Relaxed structures: R-3 CrBr3(0001) on Fm-3m SrSe(100)

3 cells of CrBr3(0001) on 5 of SrSe(100), with [1-210] along [001]; the film is strained by −1.2% and −4.9% in the plane and +3.3% along its normal. The learned potential PET-MAD placed the film on the substrate, for up to three pairs of terminations. DFT then relaxed up to 6 Å on each side of the interface, with the rest of the substrate held and the rest of the film rigid, and the same atoms of each slab alone.

The interface (54 Br, 18 Cr, 30 Se and 30 Sr atoms), relaxed in r2SCAN+rVV10:
132
Lattice="4.4203 4.4203 0 -13.2608 8.8405 0 0 0 48" pbc="T T F"
Se 0.001 0.004 6.649
Se -4.42 4.425 6.649
Se 0.001 4.425 6.649
Se -8.84 8.845 6.649
Se -4.42 8.845 6.649
Sr -2.209 2.214 6.731
Sr 2.212 2.214 6.731
Sr -6.629 6.634 6.731
Sr -2.209 6.634 6.731
Sr -6.629 11.054 6.731
Sr 0.005 0.005 9.768
Se -2.21 2.214 9.793
Se 2.211 2.214 9.793
Sr -4.415 4.425 9.768
Sr 0.005 4.425 9.768
Se -6.63 6.634 9.793
Se -2.21 6.634 9.793
Sr -8.836 8.845 9.768
Sr -4.415 8.845 9.768
Se -6.63 11.054 9.793
Se 0 0 12.904
Sr -2.21 2.21 12.904
Sr 2.21 2.21 12.904
Se -4.42 4.42 12.904
Se 0 4.42 12.904
Sr -6.63 6.63 12.904
Sr -2.21 6.63 12.904
Se -8.841 8.84 12.904
Se -4.42 8.841 12.904
Sr -6.63 11.051 12.904
Sr 0 0 16.03
Se -2.21 2.21 16.03
Se 2.21 2.21 16.03
Sr -4.42 4.42 16.03
Sr 0 4.42 16.03
Se -6.63 6.63 16.03
Se -2.21 6.63 16.03
Sr -8.841 8.84 16.03
Sr -4.42 8.841 16.03
Se -6.63 11.051 16.03
Se -4.418 8.842 19.148
Se -0.002 0.002 19.166
Sr -2.211 2.208 19.172
Se -4.418 4.418 19.16
Se 0 4.417 19.166
Sr -6.627 6.631 19.157
Sr -2.209 6.629 19.163
Se -8.841 8.84 19.153
Sr -11.049 11.049 19.169
Sr -6.632 11.052 19.159
Sr -8.833 8.833 22.238
Sr -4.416 8.845 22.227
Se -2.217 2.202 22.307
Sr -4.421 4.425 22.256
Sr -0.006 4.414 22.263
Se -6.621 6.638 22.267
Se -2.212 6.633 22.275
Sr -13.254 8.836 22.267
Se -11.04 11.046 22.292
Se -6.629 11.045 22.266
Br 0.982 1.159 25.726
Br -1.328 3.701 25.691
Br 2.035 4.558 25.746
Br -3.864 6.001 25.717
Br -9.733 7.481 25.731
Br -6.404 8.546 25.713
Br -8.711 11.069 25.718
Br -7.235 5.151 25.751
Br -0.468 7.072 25.754
Cr 0.579 3.133 27.196
Cr 3.994 4.135 27.215
Cr -5.311 4.606 27.22
Cr -1.892 5.61 27.198
Cr -7.784 7.082 27.212
Cr -6.788 10.506 27.195
Br -0.827 1.684 28.663
Br 2.53 2.725 28.669
Br -3.342 4.205 28.664
Br 0.022 5.045 28.674
Br -5.864 6.526 28.685
Br -2.296 7.564 28.675
Br -11.764 7.998 28.678
Br -8.187 9.053 28.661
Br -4.831 10.102 28.667
Br -1.475 3.68 31.963
Br 2.149 4.724 31.963
Br -7.369 5.153 31.963
Br -3.744 6.197 31.963
Br -0.352 6.989 31.963
Br -9.638 7.671 31.963
Br -6.246 8.463 31.963
Br -12.14 9.936 31.963
Br -8.842 11.047 31.963
Cr -2.84 2.184 33.45
Cr 4.036 4.149 33.441
Cr -1.857 5.622 33.441
Cr -7.751 7.096 33.441
Cr -4.313 8.078 33.45
Cr -10.207 9.551 33.45
Br -0.952 1.609 34.928
Br -3.222 4.127 34.928
Br 0.076 5.237 34.928
Br -5.818 6.711 34.928
Br -2.426 7.503 34.928
Br -11.712 8.184 34.928
Br -8.32 8.976 34.928
Br -4.695 10.02 34.928
Br -10.589 11.494 34.928
Br 1.167 1.286 38.289
Br -1.335 3.551 38.289
Br 1.963 4.662 38.289
Br -7.228 5.025 38.289
Br -3.931 6.136 38.289
Br -0.306 7.18 38.289
Br -9.825 7.609 38.289
Br -6.2 8.653 38.289
Br -8.702 10.918 38.289
Cr -2.84 2.184 39.767
Cr 0.598 3.166 39.775
Cr -5.295 4.64 39.775
Cr -4.313 8.078 39.767
Cr -10.207 9.551 39.767
Cr -6.769 10.534 39.775
Br -0.907 1.8 41.253
Br 2.486 2.591 41.253
Br -3.408 4.065 41.253
Br 0.216 5.109 41.253
Br -5.677 6.582 41.253
Br -2.38 7.693 41.253
Br -11.571 8.056 41.253
Br -8.274 9.167 41.253
Br -4.882 9.958 41.253

The strained slab of R-3 CrBr3(0001) alone (54 Br and 18 Cr atoms), relaxed in r2SCAN+rVV10:
72
Lattice="4.4203 4.4203 0 -13.2608 8.8405 0 0 0 28.8" pbc="T T F"
Br 0.979 1.172 6.623
Br -1.333 3.697 6.612
Br 2.04 4.535 6.625
Br -7.226 5.172 6.611
Br -3.853 6.009 6.626
Br -0.495 7.067 6.625
Br -9.748 7.482 6.623
Br -6.389 8.539 6.622
Br -8.699 11.066 6.61
Cr 0.581 3.134 8.085
Cr 4 4.135 8.088
Cr -5.314 4.608 8.085
Cr -1.893 5.608 8.089
Cr -7.788 7.083 8.088
Cr -6.787 10.501 8.084
Br -0.822 1.678 9.549
Br 2.54 2.732 9.549
Br -3.354 4.205 9.549
Br -2.294 7.572 9.55
Br -8.188 9.046 9.55
Br -4.827 10.099 9.548
Br 0.022 5.046 9.563
Br -5.874 6.521 9.562
Br -11.766 7.992 9.562
Br -1.501 3.658 12.918
Br 2.123 4.702 12.918
Br -7.395 5.132 12.918
Br -3.77 6.176 12.918
Br -0.378 6.967 12.918
Br -9.664 7.649 12.918
Br -6.272 8.441 12.918
Br -12.166 9.914 12.918
Br -8.868 11.025 12.918
Cr -2.866 2.163 14.404
Cr 4.01 4.127 14.396
Cr -1.883 5.601 14.396
Cr -7.777 7.074 14.396
Cr -4.339 8.056 14.404
Cr -10.233 9.53 14.404
Br -0.979 1.587 15.882
Br -3.248 4.105 15.882
Br 0.05 5.216 15.882
Br -5.844 6.689 15.882
Br -2.452 7.481 15.882
Br -11.738 8.163 15.882
Br -8.346 8.954 15.882
Br -4.721 9.998 15.882
Br -10.615 11.472 15.882
Br 1.141 1.264 19.243
Br -1.361 3.53 19.243
Br 1.937 4.641 19.243
Br -7.254 5.003 19.243
Br -3.957 6.114 19.243
Br -0.332 7.158 19.243
Br -9.851 7.587 19.243
Br -6.226 8.632 19.243
Br -8.728 10.897 19.243
Cr -2.866 2.163 20.721
Cr 0.572 3.145 20.73
Cr -5.321 4.618 20.73
Cr -4.339 8.056 20.721
Cr -10.233 9.53 20.721
Cr -6.795 10.512 20.73
Br -0.933 1.778 22.208
Br 2.459 2.57 22.208
Br -3.434 4.043 22.208
Br 0.19 5.087 22.208
Br -5.703 6.561 22.208
Br -2.406 7.671 22.208
Br -11.597 8.034 22.208
Br -8.3 9.145 22.208
Br -4.908 9.937 22.208
